Relaxed crystal structures

HoMg2Co9 (R-3m), relaxed in r2SCAN:
{"group": "R-3m", "cell": {"a": 4.891, "c": 23.311}, "sites": [["Ho", "3a", 0, 0, 0], ["Mg", "6c", 0, 0, 0.1448], ["Co", "3b", 0, 0, 0.5], ["Co", "6c", 0, 0, 0.3339], ["Co", "18h", 0.165, 0.835, 0.2493]]}

ThSc2Co9 (R-3m), relaxed in r2SCAN:
{"group": "R-3m", "cell": {"a": 4.95, "c": 23.657}, "sites": [["Th", "3a", 0, 0, 0], ["Sc", "6c", 0, 0, 0.1435], ["Co", "3b", 0, 0, 0.5], ["Co", "6c", 0, 0, 0.3288], ["Co", "18h", 0.1663, 0.8337, 0.2479]]}

Sc2ZrCo9 (R-3m), relaxed in r2SCAN:
{"group": "R-3m", "cell": {"a": 4.83, "c": 23.577}, "sites": [["Sc", "6c", 0, 0, 0.1419], ["Zr", "3a", 0, 0, 0], ["Co", "3b", 0, 0, 0.5], ["Co", "6c", 0, 0, 0.3337], ["Co", "18h", 0.1654, 0.8346, 0.2501]]}

Hf2ZrCo9 (R-3m), relaxed in r2SCAN:
{"group": "R-3m", "cell": {"a": 4.816, "c": 23.617}, "sites": [["Hf", "6c", 0, 0, 0.1405], ["Zr", "3a", 0, 0, 0], ["Co", "3b", 0, 0, 0.5], ["Co", "6c", 0, 0, 0.3312], ["Co", "18h", 0.1674, 0.8326, 0.2496]]}

HfZr2Co9 (R-3m), relaxed in r2SCAN:
{"group": "R-3m", "cell": {"a": 4.817, "c": 23.77}, "sites": [["Hf", "3a", 0, 0, 0], ["Zr", "6c", 0, 0, 0.1397], ["Co", "3b", 0, 0, 0.5], ["Co", "6c", 0, 0, 0.3306], ["Co", "18h", 0.1682, 0.8318, 0.2504]]}

CaYCo4 (F-43m), relaxed in r2SCAN:
{"group": "F-43m", "cell": {"a": 7.189}, "sites": [["Ca", "4a", 0, 0, 0], ["Y", "4c", 0.25, 0.25, 0.25], ["Co", "16e", 0.6243, 0.6243, 0.6243]]}
